Relaxed structures: Si0.53125Ge0.40625Sn0.0625/Si on Si(110)

Each layer is strained to the substrate's lattice, and an alloy is one quasirandom cell.

Bulk Si0.53125Ge0.40625Sn0.0625, strained in its (110) plane (13 Ge, 17 Si and 2 Sn atoms), relaxed in r2SCAN+rVV10:
32
Lattice="7.682 0 0 0 10.864 0 0 0 8.0055" pbc="T T T"
Ge 3.865 10.758 0.917
Ge 7.661 0.029 1.007
Si 1.77 4.009 1.013
Si 5.9 4.038 0.986
Sn 3.827 5.436 0.986
Si 0.004 5.478 0.991
Ge 1.889 9.404 0.982
Si 5.795 9.436 1.008
Si 0.018 1.341 3.041
Sn 3.826 1.373 2.988
Si 1.786 2.802 2.998
Ge 5.897 2.836 3.029
Si 7.676 6.764 2.997
Si 1.872 8.145 3.023
Si 5.814 8.172 2.994
Ge 3.85 6.865 3.117
Si 0.005 0.06 5.002
Ge 1.892 4.113 4.995
Si 5.788 4.142 5.024
Si 3.86 5.457 5.022
Si 7.661 5.506 5.01
Ge 1.84 9.457 5.018
Ge 5.836 9.484 4.989
Ge 3.833 10.789 5.081
Si 3.825 6.844 6.892
Ge 3.85 1.349 7.011
Si 7.674 1.304 6.972
Ge 1.866 2.716 7.013
Ge 5.817 2.748 6.984
Si 0.024 6.73 7.007
Si 1.879 8.107 6.978
Ge 5.812 8.132 7.009

A superlattice of the two layers (26 Ge, 98 Si and 4 Sn atoms), relaxed in r2SCAN:
128
Lattice="7.682 0 0 0 10.864 0 0 0 31.3749" pbc="T T T"
Ge 3.869 10.776 0.872
Ge 7.658 0.031 1.04
Si 1.767 3.995 0.997
Si 5.904 4.017 0.982
Sn 3.831 5.427 0.994
Si 0.001 5.483 0.991
Ge 1.892 9.417 1.007
Si 5.793 9.428 0.999
Sn 3.826 1.374 2.97
Si 1.781 2.806 2.998
Ge 5.898 2.841 3.044
Si 7.673 6.759 3.004
Si 1.873 8.14 3.035
Si 5.81 8.171 2.994
Si 0.015 1.341 3.069
Ge 3.85 6.856 3.13
Si 0.006 0.055 5.023
Ge 1.891 4.113 4.999
Si 5.788 4.145 5.038
Si 3.859 5.457 5.044
Si 7.662 5.509 5.021
Ge 1.84 9.452 5.032
Ge 5.834 9.48 4.993
Ge 3.831 10.791 5.074
Si 3.822 6.837 6.921
Ge 3.849 1.348 7.016
Si 7.673 1.302 6.991
Ge 1.865 2.717 7.019
Ge 5.818 2.748 6.995
Si 0.024 6.732 7.018
Si 1.88 8.106 6.996
Ge 5.808 8.131 7.019
Ge 3.865 10.767 8.942
Ge 7.66 0.025 9.029
Si 1.768 4.006 9.025
Si 5.902 4.035 9.004
Sn 3.827 5.434 9.032
Si 0.004 5.478 9.006
Ge 1.892 9.407 9.004
Si 5.791 9.437 9.022
Sn 3.825 1.375 11.028
Si 1.776 2.797 11.007
Ge 5.904 2.833 11.047
Si 7.674 6.766 11.008
Si 1.869 8.146 11.044
Si 5.815 8.176 11.007
Si 0.018 1.324 11.069
Ge 3.851 6.873 11.167
Si 0.009 0.055 13.043
Ge 1.887 4.122 12.99
Si 5.791 4.151 13.032
Si 7.662 5.528 13.029
Ge 5.833 9.471 13.011
Si 3.857 5.456 13.073
Ge 1.847 9.438 13.051
Ge 3.833 10.779 13.123
Si 7.678 1.335 15.001
Ge 1.89 2.744 15.009
Ge 5.793 2.765 14.987
Si 0.023 6.752 15.033
Si 3.818 6.756 15.023
Si 1.909 8.112 15.038
Ge 5.773 8.119 15.036
Ge 3.846 1.338 15.061
Si 1.918 9.495 16.947
Si 0.002 10.861 16.937
Si 1.92 4.086 16.984
Si 5.762 4.092 16.974
Si 0.003 5.427 16.969
Si 3.838 5.436 16.963
Si 5.764 9.514 16.979
Si 3.839 10.845 17.009
Si 0.002 1.357 18.862
Si 3.84 1.355 18.903
Si 1.922 2.711 18.887
Si 5.761 2.711 18.875
Si 0.002 6.795 18.881
Si 3.841 6.798 18.876
Si 5.765 8.149 18.889
Si 1.918 8.152 18.879
Si 0 0.004 20.79
Si 3.842 0 20.815
Si 1.921 4.074 20.804
Si 5.762 4.072 20.797
Si 0 5.43 20.798
Si 3.842 5.432 20.79
Si 1.92 9.511 20.798
Si 5.763 9.509 20.807
Si 0.001 1.359 22.714
Si 3.842 1.36 22.727
Si 1.92 2.717 22.727
Si 5.763 2.717 22.722
Si 0 6.789 22.72
Si 3.842 6.794 22.705
Si 1.919 8.149 22.715
Si 5.765 8.149 22.724
Si 0.001 0.003 24.638
Si 1.921 4.079 24.646
Si 5.762 4.079 24.641
Si 0.001 5.436 24.645
Si 3.842 5.434 24.619
Si 1.919 9.504 24.639
Si 5.764 9.504 24.648
Si 3.842 10.859 24.636
Si 3.841 1.358 26.545
Si 3.841 6.783 26.536
Si 0.001 1.374 26.553
Si 1.927 2.722 26.569
Si 5.757 2.72 26.562
Si 0.001 6.789 26.571
Si 1.924 8.146 26.562
Si 5.76 8.144 26.57
Si 3.843 0.013 28.463
Si 7.681 0.002 28.458
Si 1.925 4.067 28.504
Si 5.759 4.066 28.495
Si -0.001 5.41 28.482
Si 3.844 5.431 28.453
Si 1.915 9.525 28.47
Si 5.768 9.521 28.481
Si 3.845 6.876 30.289
Si 7.68 1.328 30.389
Si 3.845 1.37 30.375
Si 1.896 2.69 30.424
Si 5.788 2.697 30.417
Si 0 6.769 30.393
Si 1.889 8.142 30.363
Si 5.797 8.159 30.395
